Relaxed structures from a DFT study of these cases:
- the Σ3 (112)[1-10] symmetric tilt grain boundary in bcc Mo; pulled along its normal at 0 K with the lateral lattice held, 20-site bicrystal 2.7 Å across at its narrowest with boundaries 13 Å apart
- a perfect crystal of bcc Mo; pulled normal to (112) at 0 K with the lateral lattice held and no shear, in its smallest cell

They can include metastable forms, forms that only their symmetry keeps from distorting, and reference structures, such as a clean host or a free molecule. Many lattices were held, and may come from another functional. Learned potentials proposed many of the starting structures, and made any amorphous part.

A periodic cell (1 Mo atom), relaxed in RPBE with the lattice held, which leaves a tensile stress of 18.9 GPa along z:
1
Lattice="0 0.9172 2.7499 0 2.7516 0 -2.2466 -0.9172 1.3749" pbc="T T T"
Mo 0 0 0

A periodic cell (1 Mo atom), relaxed in RPBE with the lattice held, which leaves a tensile stress of 25.0 GPa along z:
1
Lattice="0 0.9172 2.8277 0 2.7516 0 -2.2466 -0.9172 1.4138" pbc="T T T"
Mo 0 0 0

A periodic cell (1 Mo atom), relaxed in RPBE with the lattice held, which leaves a tensile stress of 29.8 GPa along z:
1
Lattice="0 0.9172 2.9055 0 2.7516 0 -2.2466 -0.9172 1.4528" pbc="T T T"
Mo 0 0 0

A periodic cell (1 Mo atom), relaxed in RPBE with the lattice held, which leaves a tensile stress of 33.1 GPa along z:
1
Lattice="0 0.9172 2.9833 0 2.7516 0 -2.2466 -0.9172 1.4917" pbc="T T T"
Mo 0 0 0

A periodic cell (1 Mo atom), relaxed in RPBE with the lattice held, which leaves a tensile stress of 35.4 GPa along z:
1
Lattice="0 0.9172 3.0612 0 2.7516 0 -2.2466 -0.9172 1.5306" pbc="T T T"
Mo 0 0 0

A periodic cell (1 Mo atom), relaxed in RPBE with the lattice held, which leaves a tensile stress of 37.1 GPa along z:
1
Lattice="0 0.9172 3.139 0 2.7516 0 -2.2466 -0.9172 1.5695" pbc="T T T"
Mo 0 0 0

A periodic cell (1 Mo atom), relaxed in RPBE with the lattice held, which leaves a tensile stress of 38.3 GPa along z:
1
Lattice="0 0.9172 3.2168 0 2.7516 0 -2.2466 -0.9172 1.6084" pbc="T T T"
Mo 0 0 0

A periodic cell (1 Mo atom), relaxed in RPBE with the lattice held, which leaves a tensile stress of 39.2 GPa along z:
1
Lattice="0 0.9172 3.2946 0 2.7516 0 -2.2466 -0.9172 1.6473" pbc="T T T"
Mo 0 0 0

A periodic cell (1 Mo atom), relaxed in RPBE with the lattice held, which leaves a tensile stress of 39.7 GPa along z:
1
Lattice="0 0.9172 3.3725 0 2.7516 0 -2.2466 -0.9172 1.6862" pbc="T T T"
Mo 0 0 0

A periodic cell (1 Mo atom), relaxed in RPBE with the lattice held, which leaves a tensile stress of 39.9 GPa along z:
1
Lattice="0 0.9172 3.4503 0 2.7516 0 -2.2466 -0.9172 1.7251" pbc="T T T"
Mo 0 0 0

A periodic cell (1 Mo atom), relaxed in RPBE with the lattice held, which leaves a tensile stress of 39.8 GPa along z:
1
Lattice="0 0.9172 3.5281 0 2.7516 0 -2.2466 -0.9172 1.7641" pbc="T T T"
Mo 0 0 0

A periodic cell (1 Mo atom), relaxed in RPBE with the lattice held, which leaves a tensile stress of 39.6 GPa along z:
1
Lattice="0 0.9172 3.606 0 2.7516 0 -2.2466 -0.9172 1.803" pbc="T T T"
Mo 0 0 0

A periodic cell (1 Mo atom), relaxed in RPBE with the lattice held, which leaves a tensile stress of 39.1 GPa along z:
1
Lattice="0 0.9172 3.6838 0 2.7516 0 -2.2466 -0.9172 1.8419" pbc="T T T"
Mo 0 0 0

A periodic cell (1 Mo atom), relaxed in RPBE with the lattice held, which leaves a tensile stress of 39.9 GPa along z:
1
Lattice="0 0.9172 3.5087 0 2.7516 0 -2.2466 -0.9172 1.7543" pbc="T T T"
Mo 0 0 0
